Relaxed structures: C2221 Y3TaO7(110) on P42/nmc ZrO2(101)

1 cell of Y3TaO7(110) on 2 of ZrO2(101), with [1-10] along [10-1]; the film is strained by −1.6% and −3.1% in the plane and +2.2% along its normal. The learned potential PET-MAD placed the film on the substrate, for up to three pairs of terminations. DFT then relaxed up to 6 Å on each side of the interface, with the rest of the substrate held and the rest of the film rigid, and the same atoms of each slab alone.

The interface (98 O, 6 Ta, 18 Y and 28 Zr atoms), relaxed in r2SCAN+rVV10:
150
Lattice="0 6.3232 0 -7.1917 0 0 0 0 51.84" pbc="T T F"
O -5.413 5.756 6.56
O -1.818 5.756 6.56
O -7.19 2.259 6.776
O -3.594 2.259 6.776
Zr -5.399 1.315 7.39
Zr -1.803 1.315 7.39
Zr -7.173 4.576 7.506
Zr -3.577 4.576 7.506
O -5.387 3.701 8.079
O -1.791 3.701 8.079
O -3.604 0.112 8.338
O -0.009 0.112 8.338
O -5.399 1.537 9.474
O -1.803 1.537 9.474
O -7.187 4.298 9.742
O -3.591 4.298 9.742
Zr -5.392 3.415 10.335
Zr -1.796 3.415 10.335
Zr -7.19 0.289 10.389
Zr -3.594 0.289 10.389
O -5.393 5.743 10.961
O -1.797 5.743 10.961
O -3.597 2.171 11.241
O -0.001 2.171 11.241
O -5.394 3.611 12.424
O -1.798 3.611 12.424
O -3.596 0.022 12.719
O 0 0.022 12.719
Zr -3.596 2.328 13.311
Zr 0 2.328 13.311
Zr -5.394 5.489 13.311
Zr -1.798 5.489 13.311
O -5.394 1.471 13.903
O -1.798 1.471 13.903
O -3.596 4.206 14.198
O 0 4.206 14.198
O -5.394 5.655 15.382
O -1.798 5.655 15.382
O -3.596 2.067 15.677
O 0 2.067 15.677
Zr -5.394 1.211 16.269
Zr -1.798 1.211 16.269
Zr -3.596 4.372 16.269
Zr 0 4.372 16.269
O -5.394 3.516 16.861
O -1.798 3.516 16.861
O -3.596 6.251 17.156
O 0 6.251 17.156
O -5.394 1.377 18.34
O -1.798 1.377 18.34
O -3.596 4.112 18.634
O 0 4.112 18.634
Zr -3.596 0.094 19.227
Zr 0 0.094 19.227
Zr -5.394 3.256 19.227
Zr -1.798 3.256 19.227
O -5.394 5.561 19.819
O -1.798 5.561 19.819
O -3.596 1.973 20.113
O 0 1.973 20.113
O -5.473 3.432 21.299
O -1.721 3.437 21.3
O -3.596 6.133 21.588
O -7.191 6.173 21.579
Zr -3.6 2.058 22.161
Zr -7.19 2.223 22.161
Zr -5.4 5.317 22.219
Zr -1.79 5.318 22.216
O -1.792 1.257 22.742
O -5.399 1.245 22.754
O -3.608 3.922 22.968
O -7.188 4.172 23.103
O -2.095 5.493 24.35
O -7.182 1.974 24.377
O -5.114 5.48 24.377
O -3.6 1.792 24.61
Zr -3.597 3.994 25.049
Zr -5.512 1.091 25.133
Zr -1.688 1.081 25.104
Zr -7.158 4.243 25.205
O -5.432 3.202 25.648
O -1.741 3.234 25.617
O -7.187 6.223 25.779
O -1.984 1.006 27.109
O -3.623 4.434 27.097
O -5.278 1.044 27.211
O -7.162 4.153 27.283
Y -1.845 3.229 27.963
Y -5.346 3.204 28.093
Y 0 6.261 28.138
Y -3.614 0.024 28.433
O -5.443 5.156 29.069
O -1.751 5.244 29.089
O -0.287 2.145 29.246
O -3.427 2.28 29.216
O -3.815 0.186 30.762
O -5.421 2.705 30.77
O -6.86 0.221 31.019
Ta -0.016 2.08 31.205
Ta -3.644 2.096 31.255
Y -5.345 4.98 31.282
Y -1.755 5.501 31.279
O -3.288 3.942 31.578
O -1.821 1.507 31.667
O -0.219 3.97 31.744
O -3.937 1.832 33.161
O -7.026 1.933 33.264
O -5.392 5.307 33.519
O -1.836 5.366 33.459
Y -1.867 1.121 34.124
Y -0.029 4.115 34.153
Y -3.625 4.331 34.549
Y -5.471 0.99 34.575
O -5.447 3.073 35.238
O -1.805 3.13 35.178
O -3.42 0.187 35.438
O -0.328 0.241 35.527
O -3.804 4.444 36.928
O -5.419 0.637 36.987
O -6.89 4.495 37.158
Ta -0.029 0.022 37.44
Y -1.748 3.418 37.436
Ta -3.63 0.024 37.462
Y -5.35 2.953 37.464
O -3.283 1.875 37.761
O -1.823 5.737 37.905
O -0.199 1.924 37.969
O -3.937 6.085 39.362
O -7.026 6.186 39.465
O -5.387 3.226 39.722
O -1.836 3.296 39.661
Y -0.028 2.042 40.31
Y -1.912 5.368 40.35
Y -3.609 2.322 40.831
Y -5.429 5.251 40.789
O -5.518 1.04 41.536
O -1.732 1.051 41.494
O -3.438 4.453 41.618
O -0.323 4.296 41.661
O -3.724 2.323 43.08
O -5.445 4.951 43.089
Ta -0.082 4.296 43.507
Y -5.322 0.894 43.698
Y -1.773 1.332 43.696
O -6.842 2.477 43.844
Ta -3.7 4.237 43.857
O -1.82 3.717 44.16
O -3.338 6.142 44.197
O -0.262 6.073 44.212
O -4.542 3.644 45.288

The strained slab of C2221 Y3TaO7(110) alone (42 O, 6 Ta and 18 Y atoms), relaxed in r2SCAN+rVV10:
66
Lattice="0 6.3232 0 -7.1917 0 0 0 0 32" pbc="T T F"
O -7.173 4.078 6.948
O -1.81 0.987 7.095
O -5.462 1.038 7.307
Y -1.76 3.082 7.675
Y -0.032 6.091 7.802
Y -3.617 0.217 8.211
Y -5.69 2.99 8.158
O -5.237 5.007 8.764
O -1.907 5.101 8.794
O -3.442 2.362 9.008
O -0.411 2.403 9.186
O -3.831 0.224 10.527
O -6.903 0.219 10.579
O -5.435 2.663 10.584
Ta -3.619 2.123 11.034
Y -5.348 5.006 11.001
Y -1.779 5.462 10.99
Ta -0.028 2.067 11.063
O -3.328 3.964 11.419
O -1.828 1.463 11.49
O -0.206 3.987 11.547
O -3.944 1.821 12.933
O -7.033 1.922 13.036
O -1.843 5.355 13.232
O -5.399 5.296 13.292
Y -1.874 1.11 13.897
Y -0.036 4.104 13.926
Y -5.478 0.979 14.348
Y -3.632 4.32 14.322
O -5.454 3.063 15.01
O -1.812 3.119 14.951
O -3.427 0.176 15.211
O -0.335 0.23 15.3
O -3.811 4.433 16.7
O -5.426 0.626 16.76
O -6.897 4.484 16.93
Ta -3.637 0.013 17.235
Ta -0.036 0.012 17.213
Y -5.357 2.942 17.236
Y -1.755 3.407 17.209
O -3.29 1.864 17.534
O -0.206 1.913 17.742
O -1.83 5.727 17.677
O -3.944 6.075 19.135
O -7.033 6.175 19.238
O -1.843 3.285 19.434
O -5.394 3.215 19.494
Y -0.035 2.031 20.082
Y -1.919 5.357 20.123
Y -3.616 2.311 20.603
Y -5.436 5.24 20.561
O -5.525 1.029 21.308
O -1.739 1.04 21.266
O -0.33 4.285 21.434
O -3.445 4.442 21.39
O -3.731 2.312 22.853
O -5.452 4.941 22.862
Ta -0.089 4.285 23.279
Y -5.33 0.883 23.471
Y -1.78 1.321 23.468
O -6.849 2.466 23.616
Ta -3.707 4.226 23.629
O -1.827 3.706 23.932
O -3.345 6.131 23.969
O -0.269 6.062 23.985
O -4.549 3.633 25.06

The interface (98 O, 6 Ta, 18 Y and 28 Zr atoms), relaxed in r2SCAN+rVV10:
150
Lattice="0 6.3232 0 -7.1917 0 0 0 0 51.2" pbc="T T F"
O -5.413 5.756 6.615
O -1.818 5.756 6.615
O -7.19 2.259 6.831
O -3.594 2.259 6.831
Zr -5.399 1.315 7.445
Zr -1.803 1.315 7.445
Zr -7.173 4.576 7.561
Zr -3.577 4.576 7.561
O -5.387 3.701 8.133
O -1.791 3.701 8.133
O -3.604 0.112 8.393
O -0.009 0.112 8.393
O -5.399 1.537 9.529
O -1.803 1.537 9.529
O -7.187 4.298 9.797
O -3.591 4.298 9.797
Zr -7.19 0.289 10.444
Zr -3.594 0.289 10.444
Zr -5.392 3.415 10.389
Zr -1.796 3.415 10.389
O -5.393 5.743 11.016
O -1.797 5.743 11.016
O -3.597 2.171 11.296
O -0.001 2.171 11.296
O -5.394 3.611 12.479
O -1.798 3.611 12.479
O -3.596 0.022 12.774
O 0 0.022 12.774
Zr -3.596 2.328 13.366
Zr 0 2.328 13.366
Zr -5.394 5.489 13.366
Zr -1.798 5.489 13.366
O -5.394 1.471 13.958
O -1.798 1.471 13.958
O -3.596 4.206 14.253
O 0 4.206 14.253
O -5.394 5.655 15.437
O -1.798 5.655 15.437
O -3.596 2.067 15.732
O 0 2.067 15.732
Zr -5.394 1.211 16.324
Zr -1.798 1.211 16.324
Zr -3.596 4.372 16.324
Zr 0 4.372 16.324
O -5.394 3.516 16.916
O -1.798 3.516 16.916
O -3.596 6.251 17.211
O 0 6.251 17.211
O -5.394 1.377 18.395
O -1.798 1.377 18.395
O -3.596 4.112 18.689
O 0 4.112 18.689
Zr -3.596 0.094 19.282
Zr 0 0.094 19.282
Zr -5.394 3.256 19.282
Zr -1.798 3.256 19.282
O -5.394 5.561 19.874
O -1.798 5.561 19.874
O -3.596 1.973 20.168
O 0 1.973 20.168
O -5.379 3.417 21.347
O -1.814 3.418 21.346
O 0 6.172 21.638
O -3.595 6.166 21.655
Zr -7.191 2.136 22.245
Zr -3.595 2.123 22.237
Zr -5.401 5.298 22.225
Zr -1.79 5.297 22.229
O -5.397 1.289 22.861
O -1.793 1.294 22.861
O -3.594 4.012 23.119
O -0.005 4.026 23.07
O -5.436 5.456 24.285
O -1.756 5.465 24.29
O -3.599 1.866 24.635
O -7.186 1.96 24.625
Zr -0.007 4.259 25.145
Zr -5.401 1.008 25.234
Zr -1.782 1.026 25.234
Zr -3.598 4.134 25.162
O -1.809 3.349 25.832
O -5.39 3.359 25.857
O -3.607 5.962 26.014
O -7.184 6.178 25.992
O -0.012 3.965 27.346
O -1.948 1.25 27.374
O -5.228 1.266 27.394
O -3.599 3.524 27.683
Ta -5.535 3.137 28.098
Ta -1.696 3.141 28.135
Y -3.574 6.114 28.207
Y -0.013 6.28 28.214
O -5.423 5.042 28.738
O -7.187 2.148 28.781
O -1.762 5.014 28.802
O -2.094 2.702 29.962
O -5.158 2.844 30.012
O -7.171 6.235 30.423
O -3.615 6.319 30.456
Y -0.033 2.029 31.023
Y -5.37 5.074 31.092
Y -3.621 1.948 31.445
Y -1.792 5.268 31.366
O -7.157 4.029 32.062
O -3.604 4.013 32.101
O -1.586 1.125 32.31
O -5.687 1.179 32.399
O -1.971 5.383 33.8
O -3.586 1.575 33.859
O -5.056 5.433 34.03
Ta -5.387 0.961 34.312
Ta -1.797 0.962 34.334
Y -3.516 3.891 34.336
Y -7.107 4.357 34.308
O -1.449 2.813 34.633
O -7.181 0.353 34.777
O -5.557 2.862 34.841
O -2.104 0.701 36.234
O -5.193 0.801 36.337
O -0.003 4.235 36.533
O -3.559 4.176 36.593
Y -5.388 2.984 37.227
Y -0.034 6.313 37.198
Y -1.791 3.2 37.623
Y -3.638 6.181 37.648
O -3.613 1.942 38.311
O -7.163 1.999 38.252
O -1.586 5.379 38.512
O -5.687 5.433 38.601
O -1.972 3.31 39.99
O -3.584 5.83 40.044
O -5.095 3.314 40.134
Y -7.11 2.273 40.548
Ta -5.372 5.157 40.511
Ta -1.783 5.226 40.49
Y -3.54 1.829 40.558
O -5.592 0.731 41.01
O -1.482 0.752 40.964
O 0 4.619 40.956
O -2.158 4.891 42.364
O -5.196 4.917 42.534
O -3.667 2.175 42.757
O -6.996 2.265 42.783
Y -5.375 0.74 43.337
Y -0.248 4.286 43.391
Y -1.792 1.185 43.75
Y -3.51 4.205 43.87
O -0.025 6.239 44.25
O -3.568 6.292 44.462
O -1.736 3.201 44.599

The strained slab of C2221 Y3TaO7(110) alone (42 O, 6 Ta and 18 Y atoms), relaxed in r2SCAN+rVV10:
66
Lattice="0 6.3232 0 -7.1917 0 0 0 0 30.72" pbc="T T F"
O -7.17 3.723 6.632
O -5.198 1.294 6.993
O -2.029 1.317 7.006
O -3.617 3.594 7.112
Ta -5.526 3.08 7.627
Y -3.594 6.07 7.609
Y -0.015 0.043 7.651
Ta -1.671 3.1 7.665
O -1.71 5.054 8.092
O -5.492 5.056 8.164
O -0.014 2.156 8.377
O -5.166 2.895 9.537
O -2.046 2.931 9.558
O -3.596 0.006 9.808
O -0.015 6.239 9.82
Y -5.388 5.086 10.509
Y -0.035 2.033 10.551
Y -1.801 5.2 10.768
Y -3.608 1.948 10.903
O -7.145 4.059 11.525
O -3.639 4.016 11.566
O -1.589 1.1 11.771
O -5.69 1.153 11.86
O -3.589 1.549 13.32
O -1.974 5.357 13.261
O -5.06 5.407 13.491
Ta -5.391 0.935 13.773
Ta -1.8 0.937 13.795
Y -3.52 3.865 13.797
Y -7.11 4.331 13.769
O -1.453 2.788 14.094
O -7.185 0.327 14.237
O -5.56 2.837 14.302
O -2.107 0.675 15.695
O -5.196 0.776 15.798
O -0.006 4.209 15.994
O -3.562 4.151 16.053
Y -5.391 2.958 16.688
Y -0.037 6.287 16.658
Y -1.795 3.174 17.084
Y -3.641 6.156 17.109
O -7.166 1.973 17.713
O -3.617 1.917 17.772
O -1.589 5.354 17.973
O -5.69 5.407 18.061
O -1.976 3.284 19.451
O -3.587 5.804 19.504
O -5.099 3.289 19.595
Y -3.543 1.804 20.019
Y -7.113 2.247 20.008
Ta -5.375 5.132 19.972
Ta -1.786 5.2 19.951
O -1.485 0.726 20.425
O -0.003 4.594 20.417
O -5.596 0.706 20.471
O -2.162 4.865 21.824
O -5.2 4.891 21.995
O -3.67 2.149 22.218
O -6.999 2.239 22.244
Y -5.378 0.715 22.798
Y -0.251 4.26 22.852
Y -1.796 1.16 23.211
Y -3.514 4.18 23.331
O -0.028 6.213 23.711
O -3.571 6.266 23.923
O -1.739 3.175 24.059
